Relaxed structures from a DFT study of the 180° domain wall on (21-30) in wurtzite Al0.870Sc0.130N

They can include metastable forms and reference structures, such as a clean host or a free molecule. Learned potentials proposed many of the starting structures, and made any amorphous part.

The alloy with the wall at one place (Al94N108Sc14), relaxed in r2SCAN+rVV10:
216
Lattice="10.0068 0 -0.006 0 8.3619 -0.0085 -0.017 2.9563 28.0027" pbc="T T T"
N 2.573 0.199 0.356
Sc 4.69 0.247 0.411
N 7.6 0.217 0.363
Al 9.571 0.218 0.366
Al 2.025 1.916 0.713
N 0.083 1.972 0.711
Al 7.151 2.029 0.731
N 5.262 2.145 0.784
N 7.674 5.59 1.36
Al 9.604 5.615 1.365
Al 4.606 5.607 1.498
N 2.725 5.767 1.518
N 0.145 7.393 1.743
Al 7.121 7.353 1.754
Al 2.059 7.45 1.78
N 5.256 7.296 1.906
N 2.735 2.428 2.38
N 7.666 2.633 2.447
Al 9.565 2.606 2.391
Al 4.613 2.589 2.46
N 0.161 4.361 2.6
Al 7.043 4.421 2.727
Sc 2.204 4.367 2.831
N 5.092 4.387 2.862
N 7.698 8.004 3.439
N 2.689 8.002 3.504
Al 4.592 7.982 3.529
Al 9.594 8.047 3.453
N 0.192 1.446 3.764
Al 2.095 1.393 3.821
N 5.19 1.411 3.846
Al 7.096 1.397 3.789
N 7.591 5.107 4.387
Sc 9.657 5.069 4.442
Al 4.569 5.051 4.593
N 2.653 5.095 4.71
Al 7.071 6.854 4.821
N 5.167 6.827 4.915
Al 2.115 6.887 4.923
N 0.228 7.001 4.883
N 7.733 1.876 5.487
N 2.667 2.013 5.542
Al 9.626 1.956 5.499
Al 4.566 2.005 5.554
N 0.213 3.693 5.845
N 5.029 3.807 5.941
Sc 7.1 3.799 5.894
Al 2.124 3.795 5.954
N 7.678 7.386 6.546
Al 4.596 7.429 6.616
N 2.709 7.46 6.624
Al 9.598 7.483 6.577
N 5.191 0.846 6.935
Al 7.1 0.801 6.892
N 0.189 0.867 6.937
Al 2.089 0.853 6.949
N 2.609 4.429 7.69
Al 4.55 4.429 7.668
Sc 9.698 4.434 7.668
N 7.621 4.481 7.763
Al 7.069 6.263 7.949
N 5.149 6.223 7.984
Al 2.122 6.272 7.976
N 0.248 6.386 7.951
Al 9.599 1.41 8.642
N 7.679 1.456 8.571
N 2.701 1.431 8.657
Al 4.597 1.433 8.652
N 5.152 3.22 9.021
Al 7.069 3.192 9.01
N 0.243 3.102 9.095
Al 2.114 3.189 9.051
Al 9.618 6.868 9.633
N 7.728 6.953 9.564
N 2.673 6.823 9.703
Al 4.571 6.824 9.702
N 0.207 8.593 10.006
Al 2.099 8.605 10.021
N 5.177 8.609 10.025
Al 7.09 8.665 9.954
N 7.719 3.662 10.704
N 2.678 3.825 10.74
Al 4.567 3.818 10.734
Al 9.613 3.757 10.703
N 0.13 5.604 10.997
Al 2.083 5.61 11.047
Sc 7.162 5.593 11.018
N 5.079 5.612 11.073
N 7.72 9.272 11.608
N 2.677 9.182 11.747
Al 9.606 9.203 11.659
Al 4.58 9.178 11.755
N 0.251 2.549 11.966
Al 2.115 2.603 12.068
N 5.146 2.611 12.101
Al 7.059 2.595 12.099
Al 9.629 6.208 12.743
N 2.647 6.227 12.773
Al 4.55 6.221 12.799
N 7.769 6.05 12.907
N 0.072 8.026 13.094
Al 2.06 7.998 13.092
N 5.109 7.989 13.115
Sc 7.244 7.996 13.136
N 2.604 3.22 13.799
Al 4.569 3.225 13.806
N 7.562 3.151 13.847
Sc 9.692 3.192 13.788
N 0.261 5.095 14.042
Al 2.135 5.023 14.134
N 5.129 4.997 14.15
Al 7.06 4.922 14.193
Al 0.218 8.594 14.949
N 2.133 8.579 14.9
Al 5.209 8.605 14.908
N 7.104 8.634 15.05
N 4.622 1.989 15.245
Al 2.711 1.978 15.252
Al 7.72 1.98 15.333
N 9.632 1.925 15.392
N 2.25 5.592 15.941
Sc 0.123 5.593 15.993
Al 5.208 5.601 15.957
N 7.202 5.587 15.995
Al 2.75 7.377 16.24
N 4.639 7.385 16.224
Al 7.703 7.419 16.305
N 9.588 7.514 16.328
N 2.129 2.597 16.945
Al 5.221 2.586 16.934
Al 0.224 2.542 17.046
N 7.109 2.6 16.982
Al 2.747 4.371 17.279
N 4.643 4.356 17.262
Al 7.702 4.329 17.35
N 9.587 4.252 17.454
Al 5.195 7.999 17.934
N 7.075 8.061 17.947
Al 0.254 8.003 18.023
N 2.157 7.986 17.957
Al 2.727 9.77 18.304
N 4.625 9.777 18.314
Al 7.715 9.779 18.343
N 9.625 9.734 18.394
N 7.075 4.831 19.037
Al 5.194 4.937 18.979
N 2.153 4.955 18.998
Al 0.252 4.927 19.077
N 4.621 6.723 19.201
Al 2.702 6.752 19.305
N 9.798 6.749 19.372
Sc 7.7 6.755 19.388
N 2.11 10.372 19.981
Al 5.226 10.4 20.014
N 7.135 10.328 20.074
Al 0.211 10.352 20.07
Al 7.72 3.736 20.42
Al 2.721 3.771 20.367
N 4.622 3.8 20.372
N 9.629 3.761 20.433
Al 0.279 7.361 21.106
N 2.243 7.373 21.092
Sc 5.074 7.375 21.12
N 7.147 7.401 21.246
N 9.647 9.137 21.41
Al 2.704 9.239 21.357
N 4.584 9.347 21.406
Al 7.738 9.164 21.454
Al 5.223 4.323 22.104
Al 0.217 4.36 22.125
N 2.114 4.358 22.06
N 7.137 4.366 22.123
N 9.653 6.149 22.439
Al 2.704 6.084 22.469
Al 7.741 6.144 22.496
N 4.584 6.006 22.572
N 2.056 9.879 22.977
Al 0.188 9.786 23.105
Al 5.252 9.787 23.103
N 7.171 9.773 23.161
Al 2.722 3.203 23.439
N 4.638 3.173 23.482
Al 7.725 3.191 23.501
N 9.619 3.19 23.494
N 2.069 6.576 24.159
Al 0.197 6.699 24.174
Al 5.254 6.697 24.175
N 7.173 6.733 24.207
N 4.699 8.476 24.325
Sc 2.623 8.539 24.405
Al 7.771 8.531 24.486
N 9.706 8.533 24.471
Al 0.227 3.768 25.204
N 2.122 3.756 25.157
Al 5.222 3.812 25.172
N 7.125 3.774 25.213
N 9.614 5.529 25.541
Al 2.731 5.491 25.551
Al 7.733 5.54 25.567
N 4.652 5.584 25.598
Sc 5.223 9.116 26.212
N 7.305 9.133 26.226
Al 0.187 9.183 26.218
N 2.072 9.274 26.22
Al 7.735 10.938 26.546
Al 2.674 10.985 26.543
N 4.583 11.013 26.452
N 9.643 10.953 26.56
N 2.082 5.971 27.232
Al 0.183 6.103 27.243
Al 5.266 6.188 27.303
N 7.212 6.165 27.26
Al 7.787 7.915 27.578
N 9.752 7.926 27.575
Sc 2.549 7.921 27.656
N 4.669 7.881 27.741

The alloy with the wall at one place (Al94N108Sc14), relaxed in r2SCAN+rVV10:
216
Lattice="10.0068 0 0 0 8.3619 0 0.0577 2.9165 28.0062" pbc="T T T"
N 2.704 0.26 0.375
Al 4.61 0.272 0.369
Al 9.625 0.27 0.438
N 7.713 0.295 0.52
N 5.201 2.016 0.721
Al 2.107 2.004 0.752
Al 7.117 2.02 0.782
N 0.207 1.962 0.88
N 2.608 5.624 1.433
Al 4.598 5.623 1.428
N 7.594 5.626 1.462
Sc 9.73 5.639 1.478
Al 2.136 7.447 1.743
N 5.164 7.415 1.707
Al 7.074 7.42 1.754
N 0.271 7.553 1.803
N 2.723 2.612 2.429
Al 4.608 2.615 2.408
N 7.701 2.651 2.445
Al 9.608 2.581 2.524
Al 2.136 4.376 2.806
N 5.166 4.395 2.755
Al 7.082 4.39 2.781
N 0.269 4.279 2.921
Al 4.594 8.015 3.428
N 7.747 8.109 3.378
N 2.687 8.008 3.475
Al 9.631 8.06 3.481
Al 2.11 1.433 3.797
N 5.205 1.432 3.777
Al 7.116 1.46 3.802
N 0.213 1.425 3.889
N 7.756 4.829 4.484
N 2.685 5.017 4.506
Al 4.593 5.001 4.464
Al 9.639 4.926 4.551
N 5.171 6.766 4.697
N 0.102 6.78 4.847
Al 2.065 6.796 4.824
Sc 7.243 6.78 4.837
N 2.711 2.037 5.478
N 7.721 2.002 5.53
Al 4.619 2.067 5.473
Al 9.619 2.026 5.563
N 5.205 3.835 5.832
N 0.22 3.789 5.934
Al 2.119 3.804 5.862
Al 7.118 3.765 5.882
N 2.559 7.403 6.555
Sc 4.654 7.406 6.577
Al 9.636 7.404 6.62
N 7.712 7.443 6.743
Al 2.09 0.865 6.836
N 5.267 0.99 6.848
N 0.187 0.837 6.923
Al 7.143 0.876 6.928
N 2.709 4.408 7.551
Al 4.62 4.362 7.568
N 7.722 4.383 7.592
Al 9.623 4.389 7.618
Al 2.085 6.151 7.912
N 5.265 6.051 8
Al 7.142 6.149 7.996
N 0.182 6.176 7.959
N 2.757 1.529 8.453
Al 4.646 1.479 8.537
Al 9.599 1.441 8.62
N 7.708 1.465 8.634
Al 2.126 3.23 8.921
N 0.216 3.201 8.979
N 5.213 3.226 8.959
Al 7.114 3.225 8.978
N 2.746 6.62 9.618
Al 4.638 6.702 9.634
N 7.703 6.758 9.699
Al 9.586 6.765 9.669
N 5.226 8.495 9.738
Sc 2.167 8.578 9.92
Al 7.144 8.551 9.912
N 0.07 8.575 9.987
Al 4.602 3.861 10.645
N 2.703 3.778 10.657
N 7.738 3.818 10.682
Al 9.625 3.797 10.688
Al 2.092 5.51 10.981
N 0.166 5.566 10.984
Al 7.122 5.572 11.037
N 5.197 5.614 11.053
Sc 4.882 9.163 11.662
N 7.575 9.175 11.693
Al 9.565 9.204 11.677
N 2.784 9.303 11.682
N 5.279 2.745 11.931
N 0.188 2.584 12.047
Al 2.136 2.616 12.035
Al 7.16 2.65 12.036
N 2.139 6.004 12.789
Al 0.238 6.133 12.792
N 7.232 6.159 12.842
Al 5.295 6.182 12.877
Al 7.769 7.928 13.149
N 9.731 7.951 13.095
Sc 2.659 7.946 13.175
N 4.757 7.902 13.292
N 7.278 3.18 13.846
Al 0.285 3.171 13.86
N 2.274 3.153 13.869
Sc 5.148 3.183 13.899
N 9.696 4.934 14.146
Al 2.751 4.945 14.193
Al 7.808 4.949 14.176
N 4.636 5.114 14.263
Al 0.203 8.58 14.834
N 7.234 8.576 14.834
Al 5.332 8.521 14.95
N 2.054 8.672 14.968
Al 7.794 1.994 15.206
N 9.694 2.004 15.231
Al 2.745 1.988 15.307
N 4.628 1.844 15.392
N 2.125 5.419 15.905
Al 0.242 5.521 15.866
N 7.215 5.546 15.899
Al 5.316 5.567 15.961
N 9.661 7.297 16.084
Al 7.761 7.354 16.189
Sc 2.775 7.339 16.319
N 4.849 7.34 16.337
N 7.176 2.591 16.895
Al 0.277 2.623 16.954
N 2.178 2.573 17.023
Al 5.276 2.562 17.001
Al 2.768 4.342 17.314
Al 7.786 4.34 17.258
N 4.673 4.356 17.294
N 9.692 4.383 17.273
N 7.25 8.081 17.867
Sc 0.182 7.993 17.962
Al 5.329 8.013 18.009
N 2.268 7.998 18.188
Al 7.766 9.841 18.309
Al 2.801 9.782 18.412
N 4.713 9.77 18.396
N 9.648 9.939 18.374
N 7.137 4.772 18.958
Al 0.296 4.934 19.002
Al 5.264 4.9 19.017
N 2.232 4.987 19.039
N 9.647 6.631 19.346
Sc 7.602 6.724 19.388
Al 2.882 6.758 19.442
N 4.858 6.754 19.404
N 7.183 10.341 20.041
Al 0.284 10.427 20.08
N 2.196 10.379 20.108
Al 5.291 10.363 20.093
Al 7.799 3.741 20.374
Al 2.78 3.792 20.434
N 4.678 3.775 20.424
N 9.713 3.818 20.417
Sc 0.26 7.369 21.126
N 2.354 7.359 21.149
Al 5.284 7.389 21.184
N 7.201 7.445 21.291
Al 7.769 9.239 21.45
Al 2.819 9.177 21.456
N 4.708 9.177 21.454
N 9.666 9.316 21.461
N 7.203 4.391 22.049
Al 0.282 4.361 22.149
N 2.192 4.388 22.143
Al 5.297 4.375 22.118
Al 2.825 6.146 22.512
N 4.714 6.142 22.498
Al 7.774 6.127 22.514
N 9.667 6.079 22.58
N 7.142 9.901 23.081
Al 0.325 9.787 23.158
N 2.235 9.764 23.168
Al 5.265 9.796 23.156
Al 7.798 3.244 23.44
Al 2.79 3.195 23.501
N 4.677 3.206 23.489
N 9.718 3.167 23.509
N 7.136 6.633 24.187
Al 0.332 6.739 24.201
N 2.243 6.745 24.222
Al 5.266 6.732 24.209
Al 2.798 8.549 24.533
N 4.729 8.55 24.525
Sc 7.752 8.539 24.506
N 9.853 8.559 24.515
N 7.146 3.848 25.09
Al 0.32 3.762 25.202
N 2.235 3.778 25.23
Al 5.273 3.796 25.185
N 9.67 5.495 25.428
Al 7.784 5.536 25.527
Al 2.816 5.557 25.607
N 4.711 5.563 25.605
Al 0.363 9.21 26.236
N 2.272 9.148 26.278
Al 5.239 9.114 26.286
N 7.089 9.03 26.366
Al 2.816 10.94 26.581
N 4.785 10.939 26.568
Sc 7.682 10.947 26.603
N 9.824 10.979 26.609
Sc 0.149 6.146 27.284
N 2.271 6.15 27.308
N 7.322 6.129 27.3
Al 5.332 6.165 27.288
N 9.661 8.084 27.516
Al 2.807 7.911 27.631
N 4.717 7.91 27.646
Al 7.765 7.937 27.67

The alloy with the wall at one place (Al94N108Sc14), relaxed in r2SCAN+rVV10:
216
Lattice="10.0068 0 0 0 8.3619 0 0.0577 2.9165 28.0062" pbc="T T T"
N 2.705 0.258 0.377
Al 4.611 0.271 0.371
Al 9.627 0.269 0.441
N 7.714 0.294 0.522
N 5.202 2.015 0.722
Al 2.108 2.003 0.753
Al 7.118 2.019 0.784
N 0.208 1.961 0.882
N 2.608 5.622 1.434
Al 4.598 5.622 1.429
N 7.595 5.624 1.463
Sc 9.731 5.638 1.479
Al 2.136 7.446 1.746
N 5.165 7.414 1.709
Al 7.075 7.419 1.756
N 0.271 7.551 1.806
N 2.723 2.611 2.43
Al 4.609 2.614 2.409
N 7.701 2.65 2.447
Al 9.608 2.58 2.526
Al 2.136 4.375 2.808
N 5.166 4.393 2.756
Al 7.082 4.389 2.782
N 0.269 4.278 2.923
Al 4.593 8.013 3.431
N 7.746 8.107 3.38
N 2.686 8.006 3.478
Al 9.63 8.058 3.485
Al 2.109 1.432 3.798
N 5.204 1.43 3.777
Al 7.115 1.458 3.803
N 0.212 1.424 3.892
N 7.755 4.828 4.484
N 2.684 5.015 4.508
Al 4.591 4.999 4.465
Al 9.638 4.924 4.553
N 5.17 6.763 4.699
Al 2.062 6.794 4.828
Sc 7.242 6.779 4.84
N 0.1 6.779 4.852
N 2.709 2.036 5.478
N 7.718 2 5.531
Al 4.617 2.065 5.473
Al 9.617 2.024 5.566
N 5.202 3.833 5.834
N 0.219 3.788 5.936
Al 2.118 3.802 5.865
Al 7.115 3.764 5.883
N 2.554 7.4 6.561
Sc 4.65 7.402 6.578
Al 9.634 7.403 6.628
N 7.711 7.442 6.746
Al 2.085 0.865 6.835
N 5.264 0.986 6.846
N 0.183 0.837 6.929
Al 7.14 0.874 6.93
N 2.707 4.406 7.554
Al 4.617 4.36 7.569
N 7.719 4.382 7.589
Al 9.62 4.388 7.618
Al 2.084 6.146 7.921
N 5.264 6.048 8.002
Al 7.142 6.148 8
N 0.181 6.172 7.97
N 2.754 1.529 8.449
Al 4.642 1.474 8.533
Al 9.584 1.442 8.628
N 7.696 1.466 8.637
Al 2.121 3.23 8.927
N 0.211 3.203 8.981
N 5.207 3.221 8.959
Al 7.111 3.229 8.978
N 2.743 6.619 9.628
Al 4.639 6.7 9.633
N 7.7 6.753 9.702
Al 9.59 6.762 9.681
N 5.217 8.497 9.745
Sc 2.138 8.579 9.899
Al 7.135 8.551 9.919
N 0.048 8.577 9.991
Al 4.598 3.846 10.642
N 2.683 3.761 10.667
N 7.737 3.826 10.673
Al 9.629 3.807 10.684
Al 2.113 5.513 11.022
N 0.203 5.585 11.045
N 5.21 5.605 11.063
Al 7.109 5.579 11.056
Sc 4.78 9.178 11.645
N 7.574 9.163 11.704
Al 9.531 9.164 11.712
N 2.733 9.304 11.68
N 5.305 2.739 11.939
Al 7.154 2.648 12.027
N 0.139 2.584 12.064
Al 2.074 2.623 12.079
N 2.735 5.976 12.749
Al 4.619 6.128 12.802
N 7.694 6.174 12.768
Al 9.589 6.182 12.757
Al 7.108 7.936 13.094
N 0.077 7.978 13.053
Sc 2.214 7.952 13.082
N 5.136 7.887 13.209
N 2.612 3.137 13.817
Sc 4.737 3.197 13.829
N 7.624 3.204 13.782
Al 9.583 3.201 13.769
Al 2.062 4.874 14.113
N 0.133 4.953 14.081
Al 7.153 5.004 14.147
N 5.255 5.102 14.21
Al 0.198 8.607 14.837
N 7.23 8.579 14.858
Al 5.322 8.524 14.975
N 2.085 8.669 14.966
Al 7.763 1.971 15.241
N 9.674 2.002 15.248
Al 2.748 1.976 15.311
N 4.661 1.845 15.397
N 2.141 5.412 15.911
Al 0.226 5.534 15.886
Al 5.356 5.579 16.006
N 7.275 5.574 15.962
N 9.682 7.314 16.082
Al 7.795 7.369 16.19
Sc 2.768 7.321 16.303
N 4.833 7.333 16.331
Al 0.287 2.627 16.941
N 7.176 2.607 16.905
N 2.187 2.573 17.017
Al 5.285 2.571 16.998
Al 2.781 4.342 17.305
Al 7.812 4.344 17.275
N 4.683 4.36 17.297
N 9.708 4.381 17.28
N 7.25 8.093 17.864
Sc 0.2 8.003 17.966
Al 5.329 8.019 18.005
N 2.279 7.998 18.184
Al 7.773 9.846 18.314
Al 2.809 9.782 18.409
N 4.719 9.775 18.395
N 9.656 9.946 18.372
N 7.146 4.774 18.969
Al 0.31 4.936 19.006
Al 5.273 4.9 19.025
N 2.244 4.986 19.037
N 9.656 6.634 19.341
Sc 7.609 6.731 19.381
Al 2.889 6.758 19.438
N 4.867 6.756 19.401
N 7.191 10.343 20.045
Al 0.291 10.43 20.079
N 2.203 10.38 20.106
Al 5.297 10.363 20.093
Al 7.808 3.744 20.381
Al 2.787 3.792 20.433
N 4.685 3.775 20.427
N 9.722 3.82 20.419
Sc 0.265 7.369 21.125
N 2.36 7.359 21.147
Al 5.292 7.389 21.183
N 7.209 7.444 21.289
Al 2.825 9.176 21.454
N 4.715 9.177 21.453
Al 7.776 9.238 21.451
N 9.673 9.317 21.46
N 2.199 4.387 22.144
Al 5.303 4.375 22.121
N 7.209 4.39 22.055
Al 0.289 4.362 22.151
Al 2.831 6.146 22.511
N 4.72 6.143 22.497
Al 7.78 6.127 22.514
N 9.673 6.079 22.581
N 7.148 9.9 23.083
Al 0.331 9.787 23.158
N 2.241 9.763 23.168
Al 5.27 9.795 23.157
Al 7.804 3.243 23.444
Al 2.796 3.194 23.501
N 4.682 3.205 23.491
N 9.723 3.166 23.511
N 7.14 6.633 24.188
Al 0.337 6.738 24.202
N 2.248 6.745 24.222
Al 5.271 6.732 24.209
Al 2.803 8.548 24.533
N 4.733 8.549 24.526
Sc 7.757 8.538 24.508
N 9.858 8.559 24.515
N 7.149 3.847 25.092
Al 0.324 3.762 25.204
N 2.239 3.777 25.231
Al 5.277 3.795 25.187
N 9.673 5.494 25.429
Al 7.788 5.535 25.528
Al 2.819 5.556 25.608
N 4.715 5.562 25.605
Al 0.367 9.209 26.237
N 2.276 9.147 26.279
Al 5.242 9.113 26.287
N 7.091 9.029 26.367
Al 2.818 10.939 26.582
N 4.788 10.938 26.57
Sc 7.685 10.945 26.605
N 9.827 10.979 26.611
Sc 0.152 6.145 27.286
N 2.273 6.148 27.309
N 7.324 6.128 27.302
Al 5.335 6.164 27.29
N 9.664 8.083 27.517
Al 2.809 7.91 27.633
N 4.719 7.909 27.647
Al 7.767 7.936 27.671

The alloy with the wall at one place (Al94N108Sc14), relaxed in r2SCAN+rVV10:
216
Lattice="10.0068 0 0 0 8.3619 0 0.0577 2.9165 28.0062" pbc="T T T"
N 2.704 0.259 0.377
Al 4.611 0.272 0.372
Al 9.626 0.271 0.442
N 7.713 0.295 0.523
N 5.201 2.017 0.723
Al 2.108 2.004 0.755
Al 7.117 2.02 0.786
N 0.207 1.963 0.884
N 2.607 5.623 1.435
Al 4.597 5.622 1.431
N 7.593 5.625 1.466
Sc 9.729 5.639 1.482
Al 2.135 7.446 1.746
N 5.163 7.415 1.71
Al 7.073 7.42 1.757
N 0.27 7.552 1.807
N 2.721 2.611 2.432
Al 4.606 2.614 2.412
N 7.699 2.65 2.449
Al 9.606 2.58 2.527
Al 2.133 4.375 2.809
N 5.163 4.394 2.758
Al 7.079 4.389 2.784
N 0.266 4.279 2.924
Al 4.591 8.013 3.432
N 7.743 8.107 3.381
N 2.683 8.006 3.478
Al 9.627 8.059 3.485
Al 2.106 1.432 3.8
N 5.2 1.43 3.781
Al 7.112 1.458 3.806
N 0.209 1.424 3.893
N 7.751 4.827 4.487
N 2.68 5.015 4.509
Al 4.588 4.998 4.468
Al 9.634 4.924 4.554
N 5.166 6.763 4.7
Al 2.058 6.794 4.827
Sc 7.238 6.778 4.84
N 0.096 6.778 4.852
N 2.704 2.034 5.48
N 7.713 1.999 5.534
Al 4.613 2.064 5.478
Al 9.612 2.023 5.567
N 5.197 3.832 5.838
N 0.214 3.787 5.936
Al 2.113 3.801 5.864
Al 7.11 3.763 5.886
N 2.549 7.4 6.56
Sc 4.645 7.402 6.579
Al 9.629 7.402 6.627
N 7.706 7.441 6.747
Al 2.079 0.863 6.837
N 0.177 0.836 6.929
Al 7.135 0.873 6.934
N 5.258 0.985 6.853
N 2.702 4.404 7.554
Al 4.612 4.359 7.576
N 7.712 4.379 7.594
Al 9.613 4.386 7.618
Al 2.078 6.144 7.917
N 5.258 6.049 8.005
Al 7.136 6.146 8.002
N 0.175 6.17 7.967
N 2.746 1.528 8.453
Al 4.634 1.473 8.54
Al 9.578 1.439 8.627
N 7.689 1.462 8.641
Al 2.114 3.23 8.925
N 0.203 3.202 8.981
N 5.2 3.219 8.969
Al 7.104 3.226 8.985
N 2.738 6.616 9.621
Al 4.632 6.7 9.635
N 7.693 6.752 9.703
Al 9.583 6.76 9.677
N 5.202 8.499 9.759
Al 7.122 8.55 9.926
Sc 2.139 8.573 9.904
N 0.045 8.572 9.988
N 2.678 3.762 10.663
Al 4.596 3.842 10.656
N 7.722 3.824 10.682
Al 9.614 3.804 10.685
Al 2.111 5.518 11.016
N 0.199 5.583 11.04
N 5.202 5.607 11.064
Al 7.099 5.58 11.058
Sc 4.786 9.174 11.669
N 7.555 9.16 11.708
Al 9.509 9.166 11.694
N 2.728 9.289 11.692
Al 2.048 2.615 12.047
Al 7.147 2.648 12.049
N 5.29 2.747 11.976
N 0.12 2.578 12.055
N 2.738 6.002 12.738
Al 9.572 6.168 12.745
Al 4.63 6.131 12.806
N 7.684 6.165 12.767
N 0.067 7.978 13.049
Al 7.101 7.934 13.135
Sc 2.155 7.96 13.107
N 5.196 7.879 13.238
N 2.547 3.148 13.789
N 7.674 3.183 13.812
Al 9.587 3.176 13.798
Sc 4.626 3.192 13.852
Al 2.04 4.897 14.082
N 0.117 4.956 14.074
Al 7.154 4.985 14.144
N 5.253 5.08 14.204
N 7.696 8.585 14.787
Al 9.592 8.606 14.75
Al 4.665 8.551 14.908
N 2.756 8.695 14.89
N 0.146 1.991 15.184
Al 2.072 2.007 15.198
Al 7.146 1.963 15.184
N 5.255 1.886 15.293
N 2.148 5.375 15.886
Al 0.241 5.523 15.88
Al 5.348 5.596 15.99
N 7.276 5.584 15.957
N 9.775 7.313 16.1
Al 7.806 7.357 16.212
Sc 2.694 7.29 16.343
N 4.789 7.327 16.337
N 7.251 2.63 16.945
Al 0.266 2.639 16.99
N 2.191 2.566 17.018
Al 5.333 2.594 17.019
Al 2.797 4.32 17.287
N 4.697 4.361 17.289
Al 7.829 4.362 17.279
N 9.716 4.397 17.287
N 7.255 8.1 17.852
Sc 0.196 8.011 17.991
Al 5.33 8.024 17.976
N 2.265 8.014 18.21
Al 7.788 9.853 18.32
Al 2.816 9.79 18.394
N 4.726 9.782 18.371
N 9.662 9.947 18.396
N 7.151 4.79 18.974
Al 0.321 4.947 19.012
Al 5.278 4.912 19.021
N 2.256 4.993 19.023
N 9.65 6.635 19.356
Sc 7.604 6.743 19.388
Al 2.898 6.766 19.444
N 4.874 6.769 19.396
N 7.193 10.347 20.048
Al 0.305 10.437 20.093
N 2.216 10.388 20.103
Al 5.3 10.368 20.085
Al 2.794 3.8 20.429
N 4.692 3.782 20.421
Al 7.812 3.75 20.381
N 9.729 3.826 20.421
Sc 0.27 7.373 21.133
N 2.366 7.362 21.152
Al 5.295 7.396 21.183
N 7.211 7.452 21.296
N 4.718 9.184 21.448
Al 2.83 9.183 21.452
Al 7.78 9.245 21.455
N 9.678 9.322 21.465
N 2.204 4.393 22.142
Al 5.308 4.379 22.119
N 7.213 4.395 22.055
Al 0.293 4.367 22.154
N 4.724 6.147 22.496
Al 7.783 6.131 22.517
Al 2.836 6.15 22.514
N 9.676 6.083 22.586
N 7.151 9.905 23.086
Al 0.335 9.791 23.163
N 2.244 9.768 23.167
Al 5.273 9.8 23.156
Al 7.807 3.248 23.446
Al 2.799 3.199 23.5
N 4.685 3.21 23.489
N 9.727 3.171 23.513
N 7.143 6.636 24.19
Al 0.339 6.742 24.206
N 2.25 6.748 24.224
Al 5.273 6.735 24.21
Sc 7.759 8.542 24.51
Al 2.805 8.552 24.533
N 4.735 8.553 24.525
N 9.86 8.562 24.518
N 7.151 3.85 25.094
Al 0.326 3.765 25.206
N 2.241 3.78 25.23
Al 5.278 3.799 25.187
N 9.675 5.497 25.432
Al 7.789 5.538 25.53
Al 2.821 5.559 25.61
N 4.716 5.566 25.605
Al 0.368 9.212 26.24
N 2.277 9.149 26.28
Al 5.242 9.116 26.288
N 7.092 9.031 26.369
Al 2.819 10.942 26.582
N 4.789 10.941 26.57
Sc 7.686 10.948 26.606
N 9.828 10.981 26.612
Sc 0.152 6.148 27.289
N 7.324 6.13 27.304
N 2.273 6.15 27.311
Al 5.335 6.167 27.291
N 9.663 8.086 27.519
Al 2.809 7.912 27.634
N 4.719 7.911 27.648
Al 7.766 7.938 27.673
